Relaxed surfaces of Au5Al2Re2Si2 (I4/mmm)

Miller indices refer to the conventional cell with roughly a = 3.1 Å, c = 34.3 Å. A slab's termination, or an adsorbate's site, needn't be the most stable one. Unless it was free, the lattice is the bulk crystal's, which may come from another functional.

A (001) slab (4 Al, 10 Au, 4 Re and 4 Si atoms), relaxed in RPBE with the first 11 atoms held:
22
Lattice="3.1698 0 0 0 6.3396 0 0 0 32.0246" pbc="T T F"
Au 0 0 6.34
Au 1.585 1.737 7.852
Au 1.585 4.602 7.852
Au 0 0 9.745
Au 0 3.17 9.745
Au 1.585 1.585 11.714
Au 1.585 4.755 11.714
Al 0 0 13.206
Al 0 3.17 13.206
Re 1.585 1.585 14.771
Re 1.585 4.755 14.771
Si 0 3.171 15.927
Si 0 6.339 15.926
Si 1.585 1.585 17.316
Si 1.585 4.755 17.321
Re 0 0.003 18.482
Re 0 3.167 18.483
Al 1.585 1.585 20.037
Al 1.585 4.755 20.044
Au 0 3.24 21.546
Au 0 6.269 21.546
Au 1.585 1.585 23.267

A (001) slab with CO2H added as an adsorbate (8 Al, 20 Au, 1 C, 1 H, 2 O, 8 Re and 8 Si atoms), relaxed in RPBE with the first 26 atoms held:
48
Lattice="6.3396 0 0 0 6.3396 0 0 0 32.0246" pbc="T T F"
Au 1.585 1.585 6.246
Au 4.755 1.585 6.246
Au 0 3.239 7.97
Au 3.17 3.239 7.97
Au 0 6.271 7.971
Au 3.17 6.271 7.971
Al 1.585 1.585 9.482
Al 4.755 1.585 9.482
Al 1.585 4.755 9.474
Al 4.755 4.755 9.474
Re 0 0 11.037
Re 3.17 0 11.037
Re 0 3.17 11.037
Re 3.17 3.17 11.037
Si 1.585 1.585 12.199
Si 4.755 1.585 12.199
Si 1.585 4.755 12.199
Si 4.755 4.755 12.199
Si 0 0 13.591
Si 3.17 0 13.591
Si 0 3.17 13.591
Si 3.17 3.17 13.591
Re 1.585 1.585 14.753
Re 4.755 1.585 14.753
Re 1.585 4.755 14.753
Re 4.755 4.755 14.753
Al 3.174 0 16.311
Al 6.337 0.001 16.319
Al 0.005 3.169 16.327
Al 3.167 3.169 16.317
Au 1.595 1.57 17.803
Au 4.749 1.589 17.796
Au 1.595 4.77 17.802
Au 4.75 4.751 17.794
Au 6.31 0 19.743
Au 0.008 3.169 19.722
Au 3.177 3.171 19.778
Au 3.195 6.338 19.807
Au 1.516 1.681 21.596
Au 4.825 1.696 21.645
Au 4.827 4.644 21.645
Au 1.515 4.656 21.597
Au 3.104 6.338 23.125
Au 0.178 0.001 23.483
C 5.525 6.312 25.305
O 4.299 6.307 25.391
H 0.85 6.305 26.229
O 6.242 6.298 26.459

A (001) slab with CO2H added as an adsorbate (8 Al, 20 Au, 1 C, 1 H, 2 O, 8 Re and 8 Si atoms), relaxed in RPBE with the first 22 atoms held:
48
Lattice="6.3396 0 0 0 6.3396 0 0 0 32.0246" pbc="T T F"
Au 0 0 6.34
Au 3.17 0 6.34
Au 1.585 1.737 7.852
Au 4.755 1.737 7.852
Au 1.585 4.602 7.852
Au 4.755 4.602 7.852
Au 0 0 9.745
Au 3.17 0 9.745
Au 0 3.17 9.745
Au 3.17 3.17 9.745
Au 1.585 1.585 11.714
Au 4.755 1.585 11.714
Au 1.585 4.755 11.714
Au 4.755 4.755 11.714
Al 0 0 13.206
Al 3.17 0 13.206
Al 0 3.17 13.206
Al 3.17 3.17 13.206
Re 1.585 1.585 14.771
Re 4.755 1.585 14.771
Re 1.585 4.755 14.771
Re 4.755 4.755 14.771
Si 3.169 0 15.934
Si 0 3.171 15.935
Si 3.169 3.17 15.935
Si 0 6.338 15.934
Si 1.582 1.585 17.325
Si 4.757 1.585 17.324
Si 1.588 4.755 17.331
Si 4.752 4.755 17.33
Re 3.172 0.004 18.479
Re 3.172 3.166 18.479
Re 6.338 3.172 18.479
Re 6.338 6.338 18.479
Al 1.572 1.585 20.054
Al 4.764 1.585 20.062
Al 1.605 4.754 20.076
Al 4.734 4.754 20.083
Au 3.134 0.01 21.557
Au 0.017 3.218 21.563
Au 3.134 3.157 21.557
Au 0.017 6.291 21.562
Au 4.716 1.585 23.323
Au 1.7 1.59 23.589
C 0.712 1.565 25.436
O 5.817 1.559 25.522
H 2.351 1.561 26.403
O 1.397 1.555 26.608

A (001) slab (8 Al, 20 Au, 8 Re and 8 Si atoms), relaxed in RPBE with the first 26 atoms held:
44
Lattice="6.3396 0 0 0 6.3396 0 0 0 32.0246" pbc="T T F"
Au 1.585 1.585 6.246
Au 4.755 1.585 6.246
Au 0 3.239 7.97
Au 3.17 3.239 7.97
Au 0 6.271 7.971
Au 3.17 6.271 7.971
Al 1.585 1.585 9.482
Al 4.755 1.585 9.482
Al 1.585 4.755 9.474
Al 4.755 4.755 9.474
Re 0 0 11.037
Re 3.17 0 11.037
Re 0 3.17 11.037
Re 3.17 3.17 11.037
Si 1.585 1.585 12.199
Si 4.755 1.585 12.199
Si 1.585 4.755 12.199
Si 4.755 4.755 12.199
Si 0 0 13.591
Si 3.17 0 13.591
Si 0 3.17 13.591
Si 3.17 3.17 13.591
Re 1.585 1.585 14.753
Re 4.755 1.585 14.753
Re 1.585 4.755 14.753
Re 4.755 4.755 14.753
Al 3.17 0.001 16.317
Al 6.338 0 16.317
Al 0 3.169 16.319
Al 3.168 3.169 16.32
Au 1.584 1.585 17.806
Au 4.754 1.587 17.806
Au 1.584 4.755 17.805
Au 4.754 4.753 17.805
Au 3.169 0 19.775
Au 6.339 0 19.775
Au 3.168 3.17 19.756
Au 6.339 3.17 19.756
Au 1.584 1.744 21.654
Au 4.753 1.743 21.652
Au 1.584 4.596 21.654
Au 4.753 4.597 21.653
Au 3.168 0 23.153
Au 6.339 0 23.152

A (001) slab with CO2H added as an adsorbate (8 Al, 20 Au, 1 C, 1 H, 2 O, 8 Re and 8 Si atoms), relaxed in RPBE with the first 22 atoms held:
48
Lattice="6.3396 0 0 0 6.3396 0 0 0 32.0246" pbc="T T F"
Au 0 0 6.34
Au 3.17 0 6.34
Au 1.585 1.737 7.852
Au 4.755 1.737 7.852
Au 1.585 4.602 7.852
Au 4.755 4.602 7.852
Au 0 0 9.745
Au 3.17 0 9.745
Au 0 3.17 9.745
Au 3.17 3.17 9.745
Au 1.585 1.585 11.714
Au 4.755 1.585 11.714
Au 1.585 4.755 11.714
Au 4.755 4.755 11.714
Al 0 0 13.206
Al 3.17 0 13.206
Al 0 3.17 13.206
Al 3.17 3.17 13.206
Re 1.585 1.585 14.771
Re 4.755 1.585 14.771
Re 1.585 4.755 14.771
Re 4.755 4.755 14.771
Si 3.17 0 15.936
Si 0 3.172 15.937
Si 3.17 3.17 15.937
Si 0 6.338 15.936
Si 1.581 1.586 17.325
Si 4.759 1.585 17.325
Si 1.589 4.755 17.333
Si 4.751 4.755 17.333
Re 3.17 0.008 18.482
Re 0 3.172 18.478
Re 3.17 3.162 18.483
Re 0 6.339 18.477
Al 1.564 1.586 20.068
Al 4.776 1.585 20.068
Al 1.614 4.754 20.076
Al 4.725 4.755 20.076
Au 3.167 0.02 21.551
Au 3.17 3.149 21.551
Au 6.338 3.241 21.553
Au 0 6.268 21.553
Au 1.569 1.584 23.363
Au 4.767 1.586 23.364
O 1.152 1.592 25.568
O 5.186 1.569 25.568
C -0.001 1.58 26.098
H 0 1.577 27.209

A (001) slab with CO2H added as an adsorbate (8 Al, 20 Au, 1 C, 1 H, 2 O, 8 Re and 8 Si atoms), relaxed in RPBE with the first 26 atoms held:
48
Lattice="6.3396 0 0 0 6.3396 0 0 0 32.0246" pbc="T T F"
Au 1.585 1.585 6.246
Au 4.755 1.585 6.246
Au 0 3.239 7.97
Au 3.17 3.239 7.97
Au 0 6.271 7.971
Au 3.17 6.271 7.971
Al 1.585 1.585 9.482
Al 4.755 1.585 9.482
Al 1.585 4.755 9.474
Al 4.755 4.755 9.474
Re 0 0 11.037
Re 3.17 0 11.037
Re 0 3.17 11.037
Re 3.17 3.17 11.037
Si 1.585 1.585 12.199
Si 4.755 1.585 12.199
Si 1.585 4.755 12.199
Si 4.755 4.755 12.199
Si 0 0 13.591
Si 3.17 0 13.591
Si 0 3.17 13.591
Si 3.17 3.17 13.591
Re 1.585 1.585 14.753
Re 4.755 1.585 14.753
Re 1.585 4.755 14.753
Re 4.755 4.755 14.753
Al 0.009 0 16.311
Al 3.161 0 16.311
Al 3.175 3.169 16.322
Al 6.334 3.169 16.322
Au 1.585 1.588 17.796
Au 4.755 1.559 17.797
Au 1.585 4.75 17.796
Au 4.755 4.779 17.797
Au 3.191 3.166 19.729
Au 6.318 3.166 19.729
Au 0.024 6.337 19.796
Au 3.146 6.337 19.796
Au 1.585 1.729 21.61
Au 4.755 1.686 21.604
Au 1.585 4.603 21.608
Au 4.755 4.643 21.602
Au 3.183 6.335 23.202
Au 6.326 6.335 23.202
O 0.43 6.302 25.394
O 2.74 6.302 25.394
C 1.585 6.292 25.917
H 1.585 6.271 27.029
